Relaxed structures: amorphous Ge50Te27S23

A learned potential made each cell by melting and quenching, and DFT then relaxed it at 0 K.

A cell of the glass, with its volume free (50 Ge, 23 S and 27 Te atoms), relaxed in r2SCAN+rVV10:
100
Lattice="13.9122 0 0 0 13.9122 0 0 0 13.9122" pbc="T T T"
Ge 12.959 0.395 0.096
S 12.627 6.608 0.051
S 4.957 10.118 0.142
Ge 8.82 2.195 0.299
S 11.14 13.023 0.34
Ge 0 8.621 0.849
Ge 3.28 1.154 0.964
Ge 10.943 3.699 1.04
Te 6.256 1.526 1.471
Te 1.354 11.315 1.552
Ge 5.877 8.781 1.748
Ge 0.901 13.878 1.829
S 3.672 4.368 1.938
Ge 12.663 5.455 2.091
Ge 10.222 8.527 2.077
S 11.258 1.864 2.384
S 0.663 3.252 2.512
Te 7.95 5.254 2.485
Ge 5.728 3.886 2.609
Te 8.689 12.114 2.568
S 11.813 9.936 2.725
Ge 8.081 9.572 2.771
Te 0.866 7.014 2.981
S 4.416 7.943 3.292
Te 4.787 11.649 3.414
Ge 13.004 2.157 3.679
Te 10.744 6.57 3.744
Ge 2.409 3.913 3.961
Ge 0.023 0.013 4.238
S 3.15 1.485 4.439
Ge 12.795 8.439 4.377
Ge 7.03 12.368 4.53
Te 8.814 1.87 4.573
S 11.923 12.89 4.624
S 8.016 8.899 4.931
Ge 4.133 9.559 4.857
Ge 8.33 4.59 5.124
Te 5.554 4.352 5.28
S 12.119 3.33 5.48
Te 1.532 9.752 5.529
Ge 6.861 0.568 5.751
Ge 4.802 1.9 5.927
Ge 1.412 0.928 6.133
Ge 0.161 6.18 6.079
Ge 7.901 10.789 6.161
Ge 0.49 3.631 6.383
Ge 10.599 1.859 6.584
Ge 2.18 12.414 6.642
S 4.444 12.697 6.56
S 11.64 9.879 6.713
Ge 11.391 13.352 6.759
S 4.922 8.885 6.854
Te 2.553 6.161 7.304
Ge 10.026 11.318 7.416
Te 11.947 6.403 7.833
Ge 6.231 10.442 7.924
S 13.283 13.563 7.933
Te 7.479 0.099 8.243
Te 9.542 3.532 8.247
Ge 1.672 8.817 8.204
Te 3.784 2.152 8.289
Ge 12.876 8.862 8.42
Ge 5.109 12.604 8.805
Te 0.053 2.998 8.918
Te 2.097 11.587 9.186
Ge 6.415 2.552 9.284
Te 7.711 8.759 9.313
Ge 2.308 4.564 9.539
Ge 13.358 11.903 9.589
Ge 9.522 10.634 9.788
Ge 12.4 4.931 10.076
Ge 11.397 9.134 10.408
Te 10.629 0.481 10.537
S 5.15 5.07 10.704
S 4.022 8.426 10.805
Ge 10.614 3.094 10.886
Te 0.626 6.423 10.905
Ge 3.69 0.554 11.076
Te 10.186 6.929 11.248
S 5.921 1.45 11.332
Ge 1.919 9.237 11.487
S 6.412 11.773 11.53
Te 0.409 13.461 11.805
Ge 8.671 11.736 11.922
Ge 4.123 6.541 12.091
Te 8.381 3.872 12.218
Ge 6.495 9.224 12.171
Ge 5.438 3.489 12.505
Te 2.689 2.686 12.681
Te 12.369 10.054 12.674
Ge 9.557 0.018 12.889
Ge 2.078 11.594 12.912
Te 12.672 2.863 13.04
Ge 1.927 5.916 13.284
S 8.582 9.974 13.331
S 3.836 13.213 13.324
Ge 10.843 8.055 13.567
S 2.087 8.273 13.673
Te 6.206 6.783 13.894
Ge 6.023 12.242 13.879

A cell of the glass, with its volume free (50 Ge, 23 S and 27 Te atoms), relaxed in r2SCAN+rVV10:
100
Lattice="13.8219 0 0 0 13.8219 0 0 0 13.8219" pbc="T T T"
Ge 0.627 0.707 0.088
Ge 11.852 0.839 0.128
Te 4.628 1.538 0.116
S 5.091 11.658 0.086
Ge 6.964 0.385 0.274
Ge 8.302 2.486 0.306
Te 7.307 4.917 0.391
Ge 3.218 13.005 0.366
Te 13.425 9.079 0.661
S 10.857 12.713 0.693
Ge 4.307 9.621 0.899
Ge 0.137 6.127 0.973
Ge 9.974 5.545 1.441
S 0.451 3.363 1.454
Ge 1.498 10.94 1.697
Ge 3.592 5.031 1.825
Te 10.549 2.401 1.864
S 9.083 7.713 2.032
Ge 7.936 10.985 2.167
S 2.205 6.78 2.29
Ge 5.926 5.422 2.731
Te 13.764 13.105 2.71
S 3.898 13.223 2.656
Ge 2.272 3.052 2.814
S 12.504 6.064 2.829
Te 7.303 13.461 2.773
Ge 10.929 8.688 3.241
Te 5.999 9.569 3.308
Ge 12.89 3.83 3.397
Ge 2.158 0.574 3.46
S 9.843 10.914 3.453
Te 5.74 3.034 3.882
S 9.329 4.809 4.05
Ge 7.949 6.742 4.005
Ge 9.795 0.922 4.196
Te 2.09 10.08 4.316
Ge 4.422 11.626 4.414
Ge 1.773 6.827 4.631
Ge 8.289 2.926 4.74
S 4.197 6.925 4.952
Te 1.398 4.058 5.097
S 2.696 0.532 5.612
Te 9.785 7.904 5.644
Ge 8.759 10.531 5.565
Ge 5.107 0.237 5.744
Te 11.541 2.211 6.03
S 12.72 9.848 6.005
Ge 0.661 11.263 6.323
Ge 13.442 13.715 6.294
Ge 4.506 5.185 6.525
S 6.908 5.676 6.588
Te 8.119 13.33 6.552
Ge 4.174 8.746 6.712
Te 12.096 5.782 6.859
Ge 10.931 10.923 6.944
Ge 7.457 3.488 7.029
Ge 5.491 1.956 7.646
S 4.778 12.384 7.557
Te 6.712 8.995 7.816
S 11.973 12.739 7.997
Ge 1.311 0.671 8.108
Ge 10.324 0.847 8.076
S 3.385 6.951 8.056
Ge 0.14 7.271 8.266
Te 2.961 2.76 8.447
Ge 10.03 5.678 8.543
S 10.275 9.395 8.563
Te 1.877 10.344 8.614
S 9.055 3.612 8.693
Ge 7.652 6.723 8.76
Ge 6.703 12.86 8.78
Ge 2.892 12.761 8.865
S 6.449 1.131 9.579
Te 11.999 2.345 9.894
Te 0.469 5.174 9.918
Ge 4.109 7.044 10.238
Te 5.986 5.24 10.28
Te 12.606 8.799 10.299
Ge 0.308 0.87 10.414
Ge 6.881 10.875 10.367
Ge 9.342 9.898 10.656
Ge 10.877 6.709 10.763
S 3.622 13.269 10.88
S 8.778 7.627 11.03
Te 9.644 12.941 10.954
Ge 3.784 1.838 11.065
Ge 5.012 9.241 11.108
Ge 2.07 6.374 11.571
S 1.417 2.229 11.818
Ge 10.574 1.394 11.873
S 8.866 2.821 11.978
Te 13.752 12.574 11.973
Te 2.727 10.227 12.071
Ge 0.779 8.445 12.156
Ge 7.322 12.236 12.518
Ge 11.287 11.371 12.675
Te 11.534 5.466 12.886
Te 3.567 4.826 13.043
Te 6.387 8.449 13.352
Ge 8.487 10.319 13.642

A cell of the glass, with its volume free (50 Ge, 23 S and 27 Te atoms), relaxed in r2SCAN+rVV10:
100
Lattice="13.9201 0 0 0 13.9201 0 0 0 13.9201" pbc="T T T"
Ge 11.221 0.568 0.045
Ge 3.792 0.562 0.14
S 8.22 13.17 0.131
Ge 3.758 9.446 0.16
S 4.99 7.598 0.543
Ge 9.44 9.575 0.569
Ge 7.184 1.252 0.727
Ge 13.114 3.76 0.729
S 3.071 2.602 0.785
Ge 5.257 11.336 0.86
S 8.324 7.497 1.13
Te 1.263 9.342 1.06
Ge 10.626 4.054 1.223
S 4.827 13.374 1.788
Te 12.02 7.759 1.931
Ge 9.865 6.291 2.128
Ge 0.802 6.726 2.089
Te 6.417 4.736 2.357
Ge 11.217 0.824 2.513
S 1.379 0.132 2.695
Ge 1.908 2.308 2.662
Te 7.15 10.953 2.655
Ge 11.016 11.428 2.671
S 0.067 3.58 2.849
Ge 5.347 7.176 2.766
S 10.457 2.856 3.13
S 3.251 6.435 3.401
S 9.873 13.308 3.538
Ge 5.541 1.484 3.67
Ge 13.311 0.211 3.775
S 13.24 11.833 3.892
Ge 6.061 9.199 4.248
Te 3.626 10.208 4.193
S 0.344 8.314 4.523
Te 3.409 3.004 4.662
Ge 7.545 4.589 4.708
Te 9.592 6.191 4.741
Te 10.217 9.838 4.736
Ge 2.527 7.987 4.896
S 4.865 13.498 5.03
Te 7.787 2.007 5.302
Ge 2.655 0.448 5.627
Ge 12.311 10.934 5.921
Ge 13.695 1.285 6.058
Te 5.718 5.678 6.196
S 1.232 5.058 6.311
Te 11.885 3.266 6.393
Ge 13.056 8.294 6.579
Ge 7.16 9.089 6.644
Te 1.764 11.569 6.759
Te 7.891 11.785 6.952
Ge 13.09 5.621 7.123
Ge 2.335 6.91 7.101
Te 11.888 13.57 7.14
Ge 5.769 13.338 7.169
Ge 6.214 1.958 7.498
S 3.232 1.123 7.783
Te 4.74 9.42 7.931
S 0.837 8.191 8.15
Ge 1.117 1.836 8.321
Ge 3.894 12.073 8.368
Ge 13.766 12.226 8.498
S 9.828 5.518 8.56
Ge 6.138 5.468 8.761
Ge 3.664 5.849 8.902
Ge 12.363 2.71 9.018
Te 11.112 8.963 9.158
Ge 1.981 3.99 9.294
Te 8.256 1.882 9.435
Te 13.521 5.089 9.798
Ge 8.187 11.087 9.87
Ge 10.172 3.773 10.082
Ge 6.23 3.43 10.151
Ge 9.546 7.036 10.231
Ge 12.127 11.187 10.171
Te 0.735 0.042 10.271
Ge 6.14 9.418 10.268
Ge 7.037 7.101 10.392
Ge 4.413 1.68 10.586
Te 10.325 13.021 10.65
S 2.283 10.593 10.821
S 6.588 12.606 10.823
Ge 3.221 12.793 10.93
Te 2.722 7.038 11.066
S 2.728 3.242 11.397
Ge 3.975 9.355 11.578
Te 6.6 5.179 12.188
Te 10.766 5.993 12.326
Ge 13.884 8.796 12.542
Te 13.322 11.444 12.485
S 7.983 9.882 12.583
S 5.495 1.32 12.786
Ge 3.535 5.083 12.896
Ge 6.842 11.803 12.903
Te 13.444 1.681 13.171
Ge 10.64 12.102 13.243
Te 9.456 2.493 13.306
Ge 11.456 8.396 13.319
S 2.456 12.967 13.289
Te 0.595 5.591 13.44

A cell of the glass, with its volume free (50 Ge, 23 S and 27 Te atoms), relaxed in r2SCAN+rVV10:
100
Lattice="13.9576 0 0 0 13.9576 0 0 0 13.9576" pbc="T T T"
Te 9.802 0.704 0.078
Te 1.657 9.209 0.341
Te 6.746 3.735 0.468
S 10.826 6.824 0.548
Te 0.519 2.483 0.737
Ge 2.973 3.541 0.862
Ge 7.224 7.199 0.93
S 4.96 7.737 0.916
Ge 11.144 9 0.947
Ge 4.995 1.772 1.318
Ge 2.989 11.581 1.29
Ge 10.356 12.248 1.323
Te 13.133 12.448 1.329
S 7.704 9.539 1.591
Ge 13.372 9.838 1.667
Ge 5.604 10.746 2.027
Ge 12.125 3.463 2.09
Te 6.921 13.065 2.136
Te 2.307 5.573 2.588
Ge 7.435 3.899 2.938
Ge 9.601 9.601 2.88
Te 2.526 0.585 2.999
Ge 4.671 6.873 2.968
S 9.622 3.586 3.297
Te 13.003 5.689 3.327
Ge 1.403 12.171 3.316
Ge 9.719 1.254 3.732
Ge 6.932 6.143 3.849
Te 12.548 1.447 3.991
Te 9.51 7.145 4.089
Te 6.183 1.924 4.193
Te 13.494 9.126 4.174
S 3.814 8.31 4.502
Ge 4.952 10.275 4.499
Ge 1.919 3.913 4.764
S 3.07 11.492 5.127
Ge 13.622 11.579 5.123
S 11.49 12.398 5.104
Ge 3.96 13.716 5.13
Ge 10.086 10.621 5.19
Ge 4.396 3.493 5.429
Ge 11.507 5.391 5.731
Te 8.094 12.195 5.938
Te 6.257 5.154 6.262
Te 9.297 2.072 6.383
Ge 11.906 2.197 6.426
Te 2.083 5.942 6.515
Ge 10.231 8.39 6.487
Te 1.81 0.829 6.673
S 12.261 7.433 6.722
Ge 6.249 10.469 6.657
S 7.081 8.411 6.83
S 12.957 4.013 7.069
Ge 3.834 2.308 7.582
S 1.406 9.308 7.641
Ge 0.248 11.192 7.56
Ge 4.57 6.927 7.675
S 12.379 0.641 7.989
Ge 9.91 13.939 8.119
Te 5.643 0.631 8.401
Te 9.093 5.705 8.44
Ge 8.759 8.402 8.559
Ge 1.726 12.943 8.557
Ge 1.079 5.322 9.008
Ge 5.709 10.982 9.066
Te 12.13 11.003 9.148
Ge 11.726 5.924 9.215
Ge 3.028 3.765 9.395
Ge 13.815 1.978 9.516
Ge 4.058 12.785 9.459
Te 5.386 4.975 9.678
S 2.523 7.07 9.786
Ge 0.731 8.73 9.812
S 5.267 8.995 9.958
Te 8.052 11.727 9.991
Te 8.919 1.819 10.071
S 0.686 13.847 10.385
Ge 10.721 3.811 10.455
S 2.188 10.543 10.728
S 11.476 7.46 11.029
S 2.635 2.643 11.323
Ge 12.797 12.461 11.315
Ge 10.814 0.436 11.481
S 12.394 2.236 11.462
Ge 4.095 6.46 11.541
Ge 3.911 9.299 11.849
Ge 4.033 13.082 11.959
Te 7.584 7.551 12.195
S 9.709 4.393 12.405
S 0.67 5.574 12.361
Ge 9.99 6.613 12.407
Te 5.66 1.103 12.521
Ge 7.688 10.722 12.518
Ge 0.849 11.177 12.537
Ge 2.709 4.586 12.574
S 5.069 11.247 12.779
Te 10.556 10.686 12.972
Ge 13.032 4.308 13.337
S 2.15 13.021 13.341
Ge 7.477 13.221 13.485

A cell of the glass, with its volume free (50 Ge, 23 S and 27 Te atoms), relaxed in r2SCAN+rVV10:
100
Lattice="13.9629 0 0 0 13.9629 0 0 0 13.9629" pbc="T T T"
Ge 13.632 5.649 0.241
Ge 8.537 8.06 0.266
Ge 12.222 9.072 0.294
S 8.462 4.104 0.486
Te 6.08 7.255 0.549
Ge 0.465 8.034 0.46
Ge 8.87 10.507 0.749
Ge 10.725 7.167 1.007
Ge 3.821 10.405 1.056
Ge 5.789 11.94 1.141
Ge 11.313 11.169 1.226
Ge 6.435 2.977 1.25
Ge 11.073 1.002 1.647
Te 3.093 5.699 1.697
Te 1.592 11.784 1.745
Te 3.483 1.786 2.086
S 13.459 4.964 2.411
Ge 5.424 0.093 2.469
S 7.377 1.187 2.464
Te 13.703 1.26 2.647
S 0.326 8.258 2.733
Te 7.372 10.699 2.857
S 3.98 9.266 3.015
Ge 11.407 5.881 3.12
Ge 5.284 6.523 3.088
S 6.067 4.28 3.247
Te 10.026 3.562 3.307
Ge 1.853 9.816 3.362
Ge 12.19 12.05 3.441
S 10.215 13.404 3.403
Ge 1.475 6.045 3.781
Ge 0.687 13.228 4.374
Ge 2.946 0.628 4.495
S 4.822 13.256 4.478
Te 8.439 6.922 4.843
Ge 7.638 4.286 4.948
Te 11.219 9.97 4.998
Ge 13.578 2.295 5.135
Ge 1.692 3.752 5.323
Ge 11.137 2.551 5.498
Te 12.59 6.191 5.458
Ge 10.124 0.196 5.633
Ge 3.091 7.521 5.779
Te 1.615 9.835 5.926
S 3.289 2.297 6.029
Te 7.589 0.949 6.216
S 7.976 11.047 6.155
Ge 10.214 6.247 6.616
S 5.312 8.155 6.591
Ge 10.05 11.754 6.611
Te 13.549 0.207 6.694
Ge 6.002 5.795 6.715
Ge 4.358 11.185 6.879
Ge 12.829 8.894 7.001
S 3.198 13.087 7.422
Te 9.75 3.744 7.518
Te 0.609 4.557 7.68
Ge 6.678 11.576 7.946
Ge 2.331 6.503 7.956
S 4.19 5.224 8.39
Te 10.313 8.191 8.37
Te 13.268 11.332 8.546
S 7.376 5.906 8.554
Ge 7.645 13.766 8.573
Ge 5.383 8.525 8.916
S 3.577 9.961 8.893
Ge 10.558 11.352 9.042
S 7.098 9.91 9.436
Te 10.18 0.138 9.479
Ge 3.692 13.361 9.572
Te 5.74 1.199 9.821
Ge 2.679 3.049 10.013
Ge 10.611 4.431 10.048
Ge 5.626 6.244 10.066
Ge 1.511 7.536 10.161
Te 1.5 0.605 10.41
Te 12.446 2.609 10.504
Ge 0.07 9.668 10.469
Ge 11.041 6.969 10.797
S 13.815 6.193 10.913
Ge 4.214 11.232 10.885
S 8.83 3.399 11.116
Ge 0.601 4.027 11.181
Te 8.447 7.329 11.706
S 3.163 7.549 11.728
Te 11.719 9.701 11.773
Te 1.613 11.168 11.98
Ge 9.713 13.027 12.14
Te 3.963 3.145 12.49
Ge 7.292 4.881 12.496
Ge 5.734 0.99 12.661
Te 7.153 11.511 12.934
S 4.044 13.302 13.007
Ge 10.028 2.666 13.13
Ge 2.338 0.978 13.232
S 8.708 0.756 13.253
Ge 2.49 9.008 13.336
S 0.655 3.829 13.471
S 11.477 5.624 13.485
Te 12.153 13.141 13.605

A cell of the glass, with its volume free (50 Ge, 23 S and 27 Te atoms), relaxed in r2SCAN+rVV10:
100
Lattice="13.9379 0 0 0 13.9379 0 0 0 13.9379" pbc="T T T"
Te 10.45 0.272 0.075
Te 2.669 4.527 0.317
S 5.112 1.564 0.362
Ge 1.849 0.699 0.496
Ge 8.405 3.709 0.519
S 13 5.436 0.666
Ge 11.279 7.148 0.715
Ge 5.49 7.529 0.77
Ge 5.5 11.651 0.94
Ge 10.754 11.278 1.046
Ge 4.06 13.763 1.525
Te 0.045 2.105 1.861
Ge 7.556 8.445 1.925
S 10.143 3.519 1.997
Te 12.683 9.451 1.985
Te 6.483 4.395 2.197
Ge 1.784 8.753 2.232
Ge 12.9 13.594 2.415
Ge 9.388 0.736 2.746
S 4.185 7.914 2.653
Ge 6.863 10.656 2.838
Ge 3.593 5.708 3.307
Te 9.234 11.788 3.252
Te 0.907 6.395 3.404
Ge 8.803 4.64 3.492
Te 5.718 0.397 3.562
Ge 8.947 7.157 3.589
S 2.586 12.07 3.559
S 11.439 0.638 4.034
Ge 0.725 13.247 4.339
Te 2.572 2.535 4.495
Te 11.014 8.325 4.799
S 5.672 10.621 4.756
Ge 4.388 12.468 4.899
Ge 5.321 2.792 5.068
Te 12.354 3.91 5.066
Te 8.475 2.876 5.388
Te 7.223 7.316 5.565
Te 13.278 11.351 5.559
Ge 10.949 12.871 5.785
Ge 1.01 4.095 5.989
Te 3.863 6.209 6.082
Ge 1.229 6.66 6.118
Ge 1.757 0.482 6.472
Ge 12.186 6.198 6.676
Ge 9.209 8.577 6.724
S 8.809 10.818 6.795
Ge 10.621 3.085 7.07
Ge 3.978 13.479 7.119
Ge 4.999 8.641 7.159
Te 5.871 1.294 7.284
Te 2.672 9.966 7.325
S 9.98 5.378 7.438
Ge 0.305 12.732 7.946
Te 12.06 0.281 8.067
Te 1.141 2.546 8.119
Te 12.696 8.984 8.257
Ge 4.017 3.675 8.495
S 6.163 5.124 8.562
Ge 8.18 11.129 8.899
Ge 3.954 11.7 8.879
Ge 10.261 8.26 8.971
S 5.985 10.505 9.124
S 12.869 5.404 9.187
Ge 4.988 7.038 9.178
Ge 10.657 5.861 9.634
Ge 13.651 11.023 9.67
S 8.511 13.153 9.653
Te 2.779 5.732 9.986
S 9.217 9.718 10.317
Te 1.593 13.881 10.329
Ge 0.005 7.173 10.385
Ge 10.724 13.65 10.428
Te 9.025 2.674 10.572
Ge 7.42 5.189 10.581
S 5.409 0.616 10.847
Ge 4.311 2.646 10.884
S 1.385 10.102 10.886
S 6.198 7.529 11.133
S 12.118 11.726 11.188
Ge 3.004 11.805 11.281
Te 0.088 3.005 11.688
Ge 10.775 4.427 11.748
Ge 6.624 9.821 11.935
S 5.747 4.136 12.077
Te 11.894 8.042 12.11
Ge 13.383 13.77 12.119
Ge 4.322 6.075 12.508
Ge 2.465 2.401 12.652
Ge 6.413 0.566 12.827
Ge 8.556 1.736 12.959
Ge 0.668 5.944 12.973
Te 8.983 5.848 13.129
Ge 13.837 9.678 13.325
S 7.065 12.464 13.461
S 4.831 9.752 13.705
Ge 12.317 3.276 13.778
S 0.818 12.757 13.819
S 1.599 8.028 13.882
Te 8.916 9.442 13.904
